Relaxed structures: amorphous Pb50Ti44Bi6 oxide

A learned potential made each cell by melting and quenching, and DFT then relaxed it at 0 K.

A cell of the glass, with its volume free (Bi2O59Pb20Ti18), relaxed in r2SCAN+rVV10:
99
Lattice="11.5042 0 0 0 11.5042 0 0 0 11.5042" pbc="T T T"
Ti 10.287 6.208 0.046
Pb 6.822 9.161 0.122
Ti 3.792 7.373 0.173
O 2.534 8.909 0.265
Pb 7.246 5.087 0.465
O 8.985 7.594 0.576
O 9.602 1.6 0.729
O 2.762 3.317 0.733
O 4.724 5.66 0.814
O 9.594 4.762 0.866
O 4.959 10.634 0.976
O 2.232 6.562 1.339
Ti 1.094 8.173 1.281
O 11.119 9.526 1.33
O 2.466 0.038 1.548
Pb 5.003 1.418 1.536
Pb 1.177 4.598 1.598
O 11.131 6.953 1.733
Ti 8.734 0.055 1.751
O 4.499 8.035 1.762
Ti 3.455 9.968 1.756
Ti 9.792 8.498 2.021
O 8.389 9.731 2.185
O 7.184 0.676 2.33
O 7.332 3.884 2.425
Pb 9.566 3.2 2.534
Ti 4.493 6.268 2.716
O 1.815 8.781 2.846
O 9.824 0.435 3.17
O 6.209 6.444 3.213
O 4.566 4.522 3.489
O 3.849 10.13 3.511
Pb 0.582 11.238 3.528
Pb 6.405 10.36 3.825
Ti 6.5 4.468 3.903
O 10.121 8.235 3.858
Pb 0.451 6.581 4.108
O 3.42 6.849 4.149
O 0.547 1.887 4.262
O 1.978 4.375 4.645
Ti 2.948 8.859 4.648
Pb 4.256 2.1 4.68
O 10.596 4.332 4.844
O 6.327 2.955 4.897
O 7.943 5.275 4.899
Pb 9.205 0.931 5.289
Ti 0.604 3.327 5.264
Pb 6.602 7.357 5.346
O 8.1 10.513 5.354
Ti 3.465 5.28 5.482
O 5.329 0.14 5.605
O 1.379 8.17 5.567
O 10.848 10.843 5.648
O 4.419 8.806 5.695
O 2.454 10.46 5.687
O 5.326 5.692 5.939
Bi 9.689 8.983 5.851
Ti 9.435 5.343 6.036
O 10.843 6.618 6.18
O 3.9 3.523 6.38
Ti 4.154 10.691 6.543
O 2.562 6.129 6.71
O 0.727 2.858 7.032
O 8.318 6.728 7.075
Pb 6.511 3.985 7.198
Ti 0.885 7.378 7.194
O 9.316 4.158 7.326
Pb 0.812 10.984 7.374
O 3.38 0.451 7.688
O 11.24 8.864 7.693
O 5.038 9.764 7.967
Pb 2.927 2.591 8.118
Pb 7.157 10.49 8.161
Pb 4.351 7.317 8.258
O 0.48 5.824 8.414
O 1.976 7.906 8.64
O 5.348 2.55 8.658
Pb 10.921 3.783 8.817
Ti 7.992 6.749 8.868
O 6.492 5.82 9.122
O 7.79 8.546 9.286
O 10.594 0.302 9.553
O 7.925 1.792 9.6
O 9.388 6.075 9.89
Ti 1.297 6.525 9.885
Pb 3.919 10.58 9.905
Ti 6.093 1.71 10.011
Pb 10.27 9.347 9.981
O 6.067 11.319 9.969
O 3.078 6.112 10.254
Ti 9.265 0.947 10.542
O 4.805 8.237 10.458
O 4.128 1.46 10.823
Bi 4.171 4.101 10.845
O 0.223 7.685 10.86
O 0.422 5.166 11.004
O 8.566 10.943 11.305
Pb 1.883 1.347 11.397
O 6.123 2.996 11.453

A cell of the glass, with its volume free (Bi2O59Pb20Ti18), relaxed in r2SCAN+rVV10:
99
Lattice="11.6157 0 0 0 11.6157 0 0 0 11.6157" pbc="T T T"
Pb 11.062 9.111 0.2
Pb 2.678 7.601 0.261
O 4.138 11.287 0.264
O 8.537 8.596 0.529
Pb 7.704 10.793 0.529
Ti 2.542 3.385 0.64
O 9.762 5.767 0.719
Ti 9.026 3.969 1.069
O 4.291 3.234 1.239
Ti 8.266 6.955 1.431
Pb 6.105 1.919 1.529
O 2.077 0.078 1.754
O 7.533 5.108 1.827
O 0.904 7.698 1.857
O 1.586 3.307 2.149
O 5.408 9.943 2.2
Pb 11.486 5.707 2.424
O 10.825 9.992 2.362
Ti 3.886 11.092 2.395
Pb 0.2 1.466 2.468
O 9.487 3.122 2.511
O 6.845 7.471 2.557
O 9.534 7.103 2.86
O 7.958 10.435 2.939
O 4.542 0.943 3.101
Ti 6.606 9.147 3.306
Ti 6.633 5.181 3.472
Pb 3.944 3.384 3.628
Bi 1.014 9.007 3.582
O 6.292 3.42 3.671
O 4.911 5.722 3.687
Ti 9.627 9.89 3.734
O 3.183 10.162 3.803
Pb 8.143 1.301 4.227
O 9.921 11.462 4.524
O 1.686 7.084 4.559
O 8.251 8.666 4.645
O 0.953 1.473 4.658
O 7.799 5.75 4.791
Ti 9.204 6.995 4.772
O 10.748 8.67 4.809
O 10.775 5.746 4.904
O 5.682 9.134 4.893
Pb 4.147 7.279 5.155
O 1.736 4.329 5.728
Ti 0.825 5.951 5.652
Ti 1.906 2.466 5.839
Pb 3.932 10.96 5.813
O 3.592 1.92 5.889
O 7.205 0.044 6.053
Pb 11.569 11.605 6.345
O 8.909 2.162 6.351
Pb 7.222 9.385 6.622
Pb 10.536 3.684 6.692
O 9.096 7.035 6.664
O 1.836 10.352 6.675
O 5.017 6.188 7.081
O 1.081 1.879 7.346
O 0.55 6.579 7.303
Ti 8.038 0.927 7.396
Pb 4.984 3.276 7.443
Pb 10.671 8.401 7.437
Pb 7.585 5.503 7.483
O 4.532 9.008 7.805
O 9.04 11.094 8.027
O 6.516 1.589 8.231
Ti 5.099 7.427 8.415
O 9.64 4.189 8.693
O 6.936 7.358 8.704
O 3.285 2.836 8.828
Bi 1.932 9.741 8.82
Pb 2.283 5.511 9.135
O 11.473 10.278 9.087
Ti 1.753 2.032 9.222
O 8.893 1.696 9.413
O 0.623 3.596 9.365
O 6.277 4.007 9.425
O 2.456 0.149 9.453
Ti 10.172 11.504 9.502
O 11.411 1.262 9.572
O 9.512 7.935 9.581
Pb 5.199 11.225 9.626
Ti 10.499 2.91 9.82
O 4.271 6.808 9.9
Ti 7.178 2.458 9.953
Pb 10.764 6.062 10.189
O 1.236 7.27 10.214
O 6.889 9.69 10.223
Ti 7.842 8.103 10.281
O 6.128 1.286 10.819
O 1.998 1.919 11.22
O 9.766 11.038 11.167
Pb 5.556 5.221 11.266
O 7.367 6.605 11.254
O 1.75 9.901 11.262
O 10.444 3.333 11.524
O 2.442 4.996 11.479
Ti 2.417 11.585 11.544
O 7.728 3.187 11.597

A cell of the glass, with its volume free (Bi4O60Pb20Ti17), relaxed in r2SCAN+rVV10:
101
Lattice="11.7396 0 0 0 11.7396 0 0 0 11.7396" pbc="T T T"
O 0.363 0.822 0.301
O 0.27 6.056 0.357
O 6.819 7.145 0.425
Pb 3.96 0.007 0.529
Bi 6.554 9.303 0.486
Pb 8.952 3.086 0.72
O 9.53 7.386 0.722
O 8.264 10.924 0.686
Ti 1.41 2.249 0.808
Ti 1.891 5.221 0.765
O 10.779 10.35 1.056
O 1.868 10.886 1.451
O 7.873 4.943 1.585
Pb 11.498 7.975 1.645
Ti 8.194 6.796 1.802
O 2.561 3.768 1.891
O 2.359 6.63 1.94
O 5.122 9.503 2.024
O 7.82 8.873 2.228
Ti 0.238 0.084 2.284
Pb 5.083 5.399 2.343
Ti 9.109 10.473 2.348
O 10.176 0.504 2.63
O 0.985 1.785 2.615
O 3.703 0.909 2.742
O 7.766 2.035 2.726
Ti 3.335 2.632 3.179
O 9.401 6.254 3.291
O 5.015 3.226 3.396
O 6.723 6.583 3.399
Pb 2.951 10.419 3.571
Ti 2.165 6.387 3.745
O 9.956 9.397 3.665
O 8.126 11.218 3.721
Ti 9.064 1.495 3.83
Pb 6.206 8.765 3.934
O 0.729 11.073 3.863
Pb 6.04 1.087 4.013
O 9.962 3.174 3.957
Bi 8.117 4.653 3.956
O 0.708 5.247 3.966
O 3.725 5.791 4.193
O 1.779 8.056 4.499
Bi 0.251 3.371 4.849
O 2.631 2.683 4.906
Pb 10.561 6.852 5.175
Ti 9.374 10.209 5.218
O 9.815 0.372 5.387
O 7.856 1.985 5.37
O 3.067 11.606 5.617
O 8.756 5.478 5.959
O 8.004 9.334 6.008
Pb 0.473 11.571 6.123
Ti 3.287 1.503 6.24
Ti 2.06 8.302 6.32
O 5.09 1.776 6.392
O 10.74 9.775 6.362
O 11.522 4.726 6.49
O 3.767 8.002 6.633
Ti 8.797 1.213 6.839
Pb 7.205 6.909 6.884
Bi 6.077 3.515 7.138
O 0.896 7.154 7.09
O 1.649 9.836 7.242
O 10.296 1.979 7.482
O 2.344 1.687 7.743
O 8.295 11.456 7.71
O 2.508 5.069 7.917
Ti 0.74 5.383 7.918
O 7.689 2.429 7.998
O 8.977 7.891 7.966
Pb 9.376 4.28 8.055
Ti 8.055 9.574 8.083
Pb 4.175 6.603 8.341
Pb 3.63 10.202 8.435
Pb 11.383 8.746 8.531
O 6.461 9.084 8.478
O 7.248 5.348 8.711
O 5.117 3.23 8.968
O 0.289 3.964 9.141
O 11.491 6.37 9.299
O 3.079 8.209 9.308
Pb 11.462 1.452 9.395
Pb 2.832 3.174 9.428
Pb 7.09 1.091 9.838
O 8.836 9.772 9.934
O 11.38 10.792 10.156
Pb 8.583 6.996 10.276
O 9.357 0.858 10.43
O 2.534 10.829 10.512
Pb 6.051 4.628 10.585
Ti 11.405 5.06 10.618
O 9.671 4.739 10.717
O 7.218 2.855 11.126
Ti 9.669 10.915 11.07
O 2.922 5.66 11.162
Ti 1.016 10.568 11.436
Pb 3.158 8.042 11.519
O 1.014 8.739 11.544
O 2.943 1.859 11.711
O 0.751 3.705 11.684

A cell of the glass, with its volume free (Bi2O60Pb21Ti18), relaxed in r2SCAN+rVV10:
101
Lattice="11.9742 0 0 0 11.9742 0 0 0 11.9742" pbc="T T T"
Ti 8.124 1.922 0.343
Pb 3.164 4.997 0.347
Ti 3.145 1.479 0.399
O 9.905 1.718 0.47
O 10.107 6.842 0.518
Bi 9.192 4.929 0.688
O 8.474 9.508 0.665
O 7.349 0.383 0.797
O 2.664 9.647 1.04
O 2.32 2.904 1.2
Ti 11.833 6.657 1.254
O 6.549 7.287 1.255
O 11.858 10.822 1.323
O 5.677 9.876 1.389
O 3.852 0.247 1.568
O 7.585 3.067 1.595
O 1.412 5.56 1.83
Pb 9.748 11.421 1.823
Ti 3.948 10.41 1.904
O 10.996 4.983 1.988
Ti 7.371 8.936 1.956
O 4.138 5.383 2.466
O 8.233 5.309 2.6
O 11.939 7.798 2.58
Pb 0.618 3.613 2.838
Pb 6.367 0.357 2.977
Pb 0.547 9.867 3.208
O 7.568 10.452 3.172
Pb 6.22 6.234 3.255
O 8.237 8.093 3.375
Pb 4.143 3.282 3.46
Ti 7.956 3.408 3.484
Pb 2.46 6.59 3.491
O 8.124 1.55 3.745
O 3.559 10.219 3.713
O 10.286 10.174 3.92
O 6.337 3.933 4.196
Pb 9.714 6.216 4.157
O 2.277 4.592 4.513
O 9.279 3.829 4.59
Ti 8.693 9.713 4.593
O 4.814 0.155 5.346
Ti 3.205 10.951 5.387
Pb 4.557 8.008 5.613
O 2.108 0.333 5.666
O 7.95 6.11 5.734
O 6.761 9.075 5.736
O 8.39 11.177 5.73
Pb 9.019 1.409 5.831
O 3.993 3.094 5.814
O 9.272 8.453 5.982
O 1.982 9.551 6.182
Ti 4.899 1.627 6.468
O 6.665 1.89 6.483
Ti 2.705 4.447 6.451
Pb 6.623 4.434 6.639
Ti 7.718 7.65 6.645
O 2.962 6.306 6.718
O 4.288 10.037 6.713
Pb 11.35 9.337 6.922
Bi 6.417 10.929 6.859
O 1.194 3.866 7.128
O 5.764 7.063 7.206
O 11.453 11.696 7.363
Pb 1.401 1.001 7.662
Pb 10.993 4.613 7.721
O 8.478 3.625 7.874
Ti 2.606 9.375 7.906
O 4.298 1.16 8.099
O 3.915 4.426 8.061
Ti 3.737 6.164 8.523
O 7.819 7.643 8.472
O 8.891 0.736 8.57
O 3.902 8.224 8.629
O 1.09 8.525 8.713
O 2.419 11.001 8.653
O 10.061 9.825 8.833
O 6.142 9.872 8.761
Ti 10.371 11.572 8.828
Ti 5.932 8.075 8.959
Ti 8.924 2.494 9.129
O 11.225 6.309 9.277
O 10.665 3.001 9.382
O 2.231 5.98 9.569
O 5.21 6.284 9.752
Ti 0.801 7.055 9.814
Pb 4.129 11.842 9.86
Pb 5.599 3.598 10.028
O 11.283 0.081 10.306
Pb 9.354 7.82 10.367
O 7.774 2.59 10.598
O 6.354 8.272 10.773
O 7.934 5.975 11.018
Pb 11.814 2.02 11.209
O 2.073 0.528 11.275
O 4.406 2.081 11.253
Pb 6.839 10.494 11.294
Pb 0.97 10.333 11.445
Ti 6.305 6.479 11.521
O 0.678 7.319 11.612
O 5.553 4.856 11.952

A cell of the glass, with its volume free (Bi2O59Pb20Ti18), relaxed in r2SCAN+rVV10:
99
Lattice="11.6552 0 0 0 11.6552 0 0 0 11.6552" pbc="T T T"
O 5.538 6.398 0.043
Ti 9.558 2.533 0.072
O 1.941 5.859 0.304
O 9.524 9.749 0.388
Pb 5.637 1.642 0.635
O 7.748 2.28 0.734
O 1.29 9.67 0.702
O 3.737 8.271 0.827
Ti 11.23 9.039 0.913
O 6.935 8.93 1.005
Ti 5.379 7.857 1.319
Ti 9.683 11.471 1.374
O 9.612 3.936 1.534
O 10.308 1.53 1.794
O 3.791 4.747 1.843
Bi 9.154 6.037 1.943
O 11.178 7.729 2.164
O 11.11 10.598 2.205
Pb 0.178 3.194 2.329
Pb 2.471 6.913 2.315
O 8.11 11.368 2.268
Pb 1.724 11.456 2.265
O 5.664 2.88 2.437
O 7.273 4.994 2.379
Ti 5.46 4.884 2.783
O 5.179 6.793 2.826
O 5.338 9.481 2.769
Ti 7.242 9.805 2.813
Pb 8.054 2.761 2.941
O 8.325 8.586 3.447
O 1.029 1.538 3.843
Pb 3.649 2.686 3.806
O 2.854 10.315 3.772
O 9.558 6.005 4.175
O 1.85 4.2 4.276
Pb 10.46 8.135 4.262
Ti 4.666 10.252 4.317
O 10.784 3.34 4.359
O 5.035 4.496 4.471
O 6.686 10.62 4.56
O 2.874 6.781 4.922
O 4.514 0.423 5.141
Pb 10.343 0.04 5.152
Ti 10.503 4.872 5.325
O 0.153 6.368 5.301
Ti 0.816 2.546 5.389
Ti 1.742 5.446 5.562
O 4.46 9.033 5.569
Pb 4.922 6.676 5.681
Pb 2.06 9.04 5.676
O 2.611 2.302 6.109
Pb 6.63 0.996 6.223
O 0.41 4.169 6.443
Pb 7.638 9.571 6.369
O 11.631 1.382 6.456
Ti 3.487 0.772 6.632
O 9.304 4.522 6.638
O 11.491 10.405 6.613
O 8.72 11.515 6.675
O 2.432 11.004 6.958
O 2.952 5.183 7.064
O 6.233 10.792 7.471
Pb 8.168 6.28 7.555
O 1.576 7.586 7.846
O 4.679 1.34 7.858
Ti 0.726 11.55 7.856
Pb 11.173 8.655 8.121
O 4.28 7.356 8.274
Pb 10.752 3.731 8.446
Ti 2.656 6.306 8.447
O 1.824 1.32 8.686
Pb 3.292 3.064 8.699
O 10.927 0.673 8.925
O 6.531 5.657 9.045
O 9.776 5.866 8.993
O 0.859 10.233 9.136
Bi 8.827 0.628 9.249
O 1.135 5.217 9.34
Pb 5.322 10.501 9.404
O 9.037 8.525 9.56
Ti 5.333 6.821 9.723
O 8.859 2.779 9.998
O 3.71 5.722 10.014
O 6.237 8.436 9.997
O 7.424 10.779 10.383
Ti 9.984 6.913 10.489
Pb 2.093 8.645 10.599
Pb 0.748 1.006 10.692
O 11.422 8.134 10.849
Ti 7.929 9.069 10.913
Ti 0.792 4.766 11.047
O 11.35 3.062 11.119
Pb 7.166 4.663 11.122
O 2.357 3.453 11.198
O 5.107 3.554 11.198
O 9.736 0.644 11.267
O 10.85 5.637 11.522
O 8.504 7.041 11.524
Ti 3.638 4.667 11.632

A cell of the glass, with its volume free (Bi2O59Pb20Ti18), relaxed in r2SCAN+rVV10:
99
Lattice="11.5167 0 0 0 11.5167 0 0 0 11.5167" pbc="T T T"
O 0.288 4.207 0.03
Pb 9.815 5.503 0.084
Pb 5.289 4.316 0.414
O 0.043 7.323 0.408
Pb 5.369 8.65 0.526
Pb 2.538 0.758 0.906
O 7.584 4.212 0.904
O 3.093 8.49 0.888
O 5.211 6.464 1.047
O 0.172 1.442 1.057
Pb 1.857 6.202 1.207
Pb 9.458 0.962 1.416
Pb 10.046 8.847 1.386
O 2.309 2.973 1.455
Ti 0.474 3.202 1.535
O 8.982 6.894 1.875
O 1.522 10.429 2.062
O 10.109 3.817 2.152
Ti 8.224 3.938 2.5
Ti 2.639 9.106 2.65
O 1.145 4.623 2.986
O 4.513 9.188 3.039
O 7.359 2.422 3.114
O 1.791 7.529 3.059
O 4.079 4.071 3.239
Pb 4.649 6.485 3.179
Pb 5.258 0.748 3.305
O 2.838 1.229 3.321
O 7.186 10.467 3.32
O 9.963 11.34 3.273
Ti 2.572 3.241 3.411
O 0.408 2.426 3.572
O 7.636 5.183 3.683
Ti 8.754 6.939 3.663
O 6.772 7.615 3.675
Bi 0.892 0.249 3.937
O 9.328 8.638 4.008
Ti 10.902 4.015 4.083
O 10.421 5.898 4.069
Ti 6.14 9.223 4.268
Ti 8.753 10.634 4.433
O 2.269 9.783 4.602
O 9.349 3.249 4.688
Ti 7.602 2.469 4.961
Pb 0.787 6.719 5.037
O 5.606 2.181 5.101
O 5.002 10.877 5.065
O 8.085 0.779 5.285
O 2.667 3.007 5.379
O 4.806 8.288 5.632
O 0.298 4.249 5.715
Bi 6.516 5.757 5.689
O 7.402 9.423 5.674
Ti 3.742 9.752 5.696
O 8.36 6.805 5.754
O 9.792 10.244 5.982
O 0.905 0.936 6.153
Ti 4.235 2.613 6.223
O 7.302 3.777 6.391
Ti 8.964 8.555 6.388
Ti 0.911 2.701 6.659
O 10.758 7.749 6.733
Pb 9.606 4.68 7.193
Pb 0.384 10.421 7.201
O 4.699 3.945 7.388
O 3.347 10.171 7.441
O 3.96 1.335 7.499
Pb 8.767 1.257 7.702
O 10.899 2.69 7.686
O 6.643 5.971 7.803
O 2.066 3.091 8.037
O 8.467 8.707 8.132
Pb 6.139 9.768 8.08
Ti 11.121 7.555 8.547
O 10.307 11.431 8.5
Ti 6.618 4.054 8.554
Ti 3.331 0.037 8.749
Pb 4.439 6.443 8.711
Ti 3.753 2.972 9.035
O 8.281 3.693 8.956
O 1.35 7.317 8.966
O 10.326 6.036 9.074
O 1.574 11.251 9.222
O 5.708 2.542 9.305
O 7.659 11.268 9.341
Pb 1.13 4.841 9.448
O 10.76 9.017 9.555
O 5.68 8.112 9.678
Pb 7.674 7.04 9.791
O 4.706 10.904 9.751
Pb 0.016 1.281 9.858
Ti 9.223 10.194 9.895
O 3.39 4.454 10.006
O 5.988 5.146 9.961
O 3.259 1.587 10.054
Pb 6.171 0.805 10.684
Pb 1.358 8.994 10.754
O 8.455 9.062 11.068
O 10.07 11.228 11.133
